Relaxed surfaces of Ga4Te11Zn9 (Cm)

Miller indices refer to the conventional cell with roughly a = 22.4 Å, b = 4.3 Å, c = 14.2 Å, beta = 89.9°. A slab's termination, or an adsorbate's site, needn't be the most stable one. Unless it was free, the lattice is the bulk crystal's, which may come from another functional.

A (100) slab (4 Ga, 11 Te and 9 Zn atoms), relaxed in r2SCAN with the first 8 atoms held:
24
Lattice="4.3249 0 0 0 14.1916 0 0 0 22.9599" pbc="T T F"
Ga 2.162 0.755 10.525
Zn 2.162 7.959 10.839
Te 2.162 10.625 10.822
Te 2.162 3.504 10.872
Te 0 0.02 12.095
Zn 0 4.416 12.105
Te 0 7.078 12.085
Zn 0 11.551 12.073
Te 0 3.564 6.993
Te 0 10.72 7.042
Ga 0 1.014 7.691
Zn 0 8.321 7.809
Ga 2.162 0.078 8.145
Zn 2.162 4.228 8.297
Ga 2.162 11.827 8.321
Te 2.162 6.998 8.357
Te 0 3.538 14.625
Zn 0 7.875 14.629
Te 0 10.627 14.573
Zn 0 0.802 14.662
Zn 2.162 4.857 15.219
Zn 2.162 11.94 15.18
Te 2.162 0.13 16.006
Te 2.162 7.252 16.001

A (010) slab (20 Ga, 55 Te and 45 Zn atoms), relaxed in r2SCAN:
120
Lattice="14.1916 0 0 0.0634 22.337 0 0 0 22.9097" pbc="T T F"
Ga 14.011 0.563 6.554
Te 7.085 0.122 6.965
Te 10.69 4.841 6.979
Te 3.576 4.858 7.01
Te 7.143 7.553 6.984
Te 10.744 12.38 7.001
Te 7.141 15.01 6.979
Te 14.193 14.956 7.002
Te 3.55 19.809 7.025
Te 10.805 19.82 7.015
Te 14.21 7.523 7.082
Te 3.608 12.305 7.096
Ga 13.397 20.648 7.394
Ga 2.019 22.006 7.516
Zn 13.096 5.291 7.747
Zn 5.996 5.363 7.698
Zn 2.457 7.032 7.733
Zn 9.558 7.018 7.675
Ga 13.282 12.587 7.737
Zn 6.044 12.831 7.732
Zn 2.432 14.521 7.726
Zn 9.562 14.554 7.701
Zn 5.971 20.305 7.691
Zn 9.566 21.967 7.675
Ga 13.537 0.797 9.137
Zn 6.279 1.174 9.234
Zn 2.758 3.696 9.241
Zn 9.855 3.741 9.225
Zn 6.371 8.633 9.238
Zn 9.931 11.244 9.235
Zn 6.317 16.129 9.217
Zn 13.409 16.124 9.247
Zn 9.9 18.745 9.212
Te 3.617 1.184 9.292
Te 10.732 1.246 9.291
Te 0.084 3.576 9.269
Te 7.182 3.7 9.297
Te 3.679 8.72 9.314
Te 10.766 8.692 9.292
Ga 13.51 8.867 9.29
Ga 2.516 11.195 9.286
Te 7.253 11.151 9.297
Te 3.636 16.192 9.301
Te 10.743 16.197 9.307
Te 7.211 18.635 9.275
Zn 2.694 18.725 9.258
Te 14.229 18.652 9.273
Ga 0.083 11.17 9.404
Ga 2.377 0.034 11.455
Te 7.169 0.012 11.455
Zn 9.835 0.034 11.455
Ga 14.1 0.223 11.455
Zn 13.404 4.765 11.455
Te 3.624 4.94 11.455
Zn 6.291 4.931 11.455
Te 10.741 4.923 11.455
Te 0.069 7.347 11.455
Zn 2.752 7.434 11.455
Te 7.216 7.441 11.455
Zn 9.888 7.419 11.455
Ga 13.513 12.295 11.455
Te 3.717 12.392 11.455
Zn 6.401 12.415 11.455
Te 10.765 12.447 11.455
Te 0.094 14.914 11.455
Zn 2.765 14.92 11.455
Te 7.187 14.94 11.455
Zn 9.85 14.953 11.455
Te 3.659 19.885 11.455
Zn 6.33 19.859 11.455
Te 10.773 19.856 11.455
Ga 13.539 20.172 11.455
Ga 0.083 11.17 13.506
Te 3.617 1.184 13.618
Te 10.732 1.246 13.619
Te 0.084 3.576 13.641
Te 7.182 3.7 13.613
Te 3.679 8.72 13.596
Te 10.766 8.692 13.618
Ga 13.51 8.867 13.62
Ga 2.516 11.195 13.624
Te 7.253 11.151 13.613
Te 3.636 16.192 13.608
Te 10.743 16.197 13.603
Te 7.211 18.635 13.634
Te 14.229 18.652 13.637
Zn 6.279 1.174 13.676
Zn 2.758 3.696 13.668
Zn 9.855 3.741 13.685
Zn 6.371 8.633 13.672
Zn 9.931 11.244 13.675
Zn 6.317 16.129 13.692
Zn 13.409 16.124 13.662
Zn 2.694 18.725 13.651
Zn 9.9 18.745 13.698
Ga 13.537 0.797 13.773
Zn 13.096 5.291 15.163
Zn 5.996 5.363 15.212
Zn 2.457 7.032 15.177
Zn 9.558 7.018 15.234
Ga 13.282 12.587 15.172
Zn 6.044 12.831 15.177
Zn 2.432 14.521 15.184
Zn 9.562 14.554 15.208
Zn 5.971 20.305 15.219
Zn 9.566 21.967 15.235
Ga 2.019 22.006 15.394
Ga 13.397 20.648 15.516
Te 14.21 7.523 15.827
Te 3.608 12.305 15.814
Te 7.085 0.122 15.944
Te 10.69 4.841 15.93
Te 3.576 4.858 15.9
Te 7.143 7.553 15.926
Te 10.744 12.38 15.909
Te 7.141 15.01 15.931
Te 14.193 14.956 15.908
Te 3.55 19.809 15.884
Te 10.805 19.82 15.895
Ga 14.011 0.563 16.356

A (100) slab (4 Ga, 11 Te and 9 Zn atoms), relaxed in r2SCAN with the first 8 atoms held:
24
Lattice="4.3249 0 0 0 14.1916 0 0 0 22.9642" pbc="T T F"
Te 2.162 3.527 10.863
Zn 2.162 7.954 10.859
Te 2.162 10.611 10.883
Ga 2.162 0.755 11.058
Ga 0 0.137 11.891
Zn 0 4.416 12.09
Te 0 7.075 12.095
Ga 0 11.878 12.084
Te 0 3.687 6.96
Te 0 10.8 6.986
Zn 0 1.296 7.765
Zn 0 8.408 7.772
Zn 2.162 4.322 8.317
Te 2.162 7.079 8.35
Zn 2.162 11.476 8.328
Te 2.162 0.005 8.367
Ga 0 0.674 14.298
Te 0 3.519 14.626
Zn 0 7.857 14.631
Te 0 10.622 14.569
Zn 2.162 4.841 15.215
Zn 2.162 11.942 15.196
Te 2.162 0.166 15.965
Te 2.162 7.239 16.005

A (310) slab (12 Ga, 33 Te and 27 Zn atoms), relaxed in r2SCAN with the first 24 atoms held:
72
Lattice="12.9159 0 0 -0.0348 14.1915 0 0 0 23.1909" pbc="T T F"
Ga 10.526 14.049 10.87
Ga 10.722 2.308 10.967
Zn 2.106 2.614 10.964
Zn 6.437 2.62 10.979
Te 2.105 7.087 10.97
Te 6.406 7.08 10.968
Te 10.72 7.111 10.972
Zn 2.117 9.749 10.98
Zn 6.423 9.736 10.981
Zn 10.709 9.771 10.97
Te 2.097 14.145 10.975
Te 6.413 14.164 10.981
Ga 12.571 13.404 12.056
Te 4.264 3.519 12.219
Te 12.852 3.535 12.206
Te 8.594 3.57 12.233
Zn 4.256 6.174 12.218
Zn 8.567 6.227 12.221
Zn 12.86 6.2 12.214
Te 4.266 10.626 12.23
Te 8.559 10.653 12.223
Te 12.878 10.656 12.231
Zn 4.274 13.277 12.239
Ga 8.721 13.427 12.321
Ga 12.668 13.689 6.538
Te 4.254 6.942 7.07
Te 8.574 6.947 7.066
Te 12.871 6.948 7.072
Te 4.238 14.066 7.114
Te 8.583 14.065 7.08
Ga 12.886 1.743 7.57
Zn 4.24 2.274 7.909
Zn 8.614 2.262 7.894
Zn 4.247 9.33 7.883
Zn 8.597 9.333 7.887
Zn 12.867 9.337 7.882
Ga 1.756 13.58 8.168
Zn 2.102 6.247 8.42
Zn 6.417 6.289 8.41
Zn 10.72 6.266 8.426
Zn 6.433 13.395 8.424
Te 2.035 3.507 8.468
Te 10.798 3.532 8.517
Te 6.43 3.555 8.495
Te 6.419 10.646 8.481
Te 2.103 10.682 8.483
Te 10.73 10.694 8.48
Ga 10.952 13.624 8.481
Ga 8.553 0.06 14.649
Ga 8.577 2.475 14.746
Zn 12.873 2.706 14.734
Te 4.252 7.107 14.73
Te 12.873 7.117 14.732
Te 8.569 7.15 14.735
Te 12.853 14.146 14.741
Zn 4.262 2.712 14.75
Zn -0.018 9.87 14.758
Zn 4.222 9.853 14.756
Zn 8.555 9.902 14.752
Te 4.262 14.158 14.761
Zn 2.103 5.772 15.326
Zn 6.423 5.82 15.303
Zn 10.712 5.815 15.308
Zn 2.101 12.852 15.35
Ga 10.463 13.051 15.419
Ga 6.623 13.048 15.475
Te 2.104 3.378 16.119
Te 6.45 3.422 16.085
Te 10.698 3.416 16.093
Te 6.378 10.546 16.117
Te 10.737 10.566 16.115
Te 2.103 10.475 16.179

A (110) slab (12 Ga, 33 Te and 27 Zn atoms), relaxed in r2SCAN with the first 24 atoms held:
72
Lattice="11.376 0 0 -0.0395 14.1915 0 0 0 26.1008" pbc="T T F"
Ga 10.529 2.311 11.413
Te 10.527 7.114 11.415
Zn 10.514 9.774 11.414
Ga 10.307 14.052 11.376
Ga 1.252 13.408 11.825
Te 1.571 3.54 11.882
Zn 1.581 6.205 11.885
Te 1.601 10.661 11.891
Zn 6.486 2.622 12.833
Te 6.451 7.083 12.828
Zn 6.47 9.738 12.833
Te 6.459 14.166 12.834
Te 8.935 3.574 13.307
Zn 8.904 6.231 13.303
Te 8.896 10.657 13.304
Ga 9.08 13.431 13.341
Zn 2.391 2.616 14.242
Te 2.39 7.089 14.245
Zn 2.403 9.75 14.249
Te 2.381 14.147 14.247
Te 4.841 3.522 14.717
Zn 4.832 6.177 14.717
Te 4.844 10.629 14.722
Zn 4.853 13.28 14.725
Ga 10.858 13.925 6.544
Te 11.244 7.006 7.045
Ga 0.252 1.855 7.637
Te 2.473 3.426 7.584
Te 2.428 10.707 7.584
Zn 0.228 9.414 7.824
Ga 1.52 13.291 7.866
Zn 1.856 5.849 8.161
Te 7.188 6.97 8.394
Te 7.284 14.098 8.401
Zn 9.643 6.293 9.022
Ga 9.965 13.568 8.989
Te 9.793 3.58 9.103
Te 9.687 10.682 9.062
Zn 7.534 2.306 9.195
Zn 7.47 9.358 9.182
Zn 3.159 9.778 9.907
Zn 3.171 2.561 9.956
Te 3.23 7.087 10.013
Te 3.204 14.099 10.032
Zn 5.735 6.19 10.406
Zn 5.786 13.316 10.388
Te 5.627 3.514 10.495
Te 5.626 10.632 10.491
Ga 9.71 14.18 15.575
Ga 9.63 2.411 15.692
Te 9.743 7.127 15.657
Zn 9.585 9.805 15.698
Te 0.729 3.555 16.112
Te 0.746 10.645 16.139
Ga 0.557 13.394 16.141
Zn 0.821 6.239 16.203
Zn 7.895 5.869 16.934
Ga 8.163 13.078 17.035
Zn 5.718 2.718 17.097
Te 5.639 7.125 17.086
Zn 5.661 9.863 17.118
Te 5.681 14.173 17.098
Te 8.183 3.465 17.679
Te 8.112 10.563 17.735
Zn 2.103 2.344 17.962
Zn 2.086 9.437 18.022
Zn 3.727 5.854 18.325
Zn 3.749 12.931 18.315
Te 1.461 7.017 18.624
Te 1.479 14.1 18.562
Te 4.125 3.442 19.082
Te 4.104 10.544 19.138
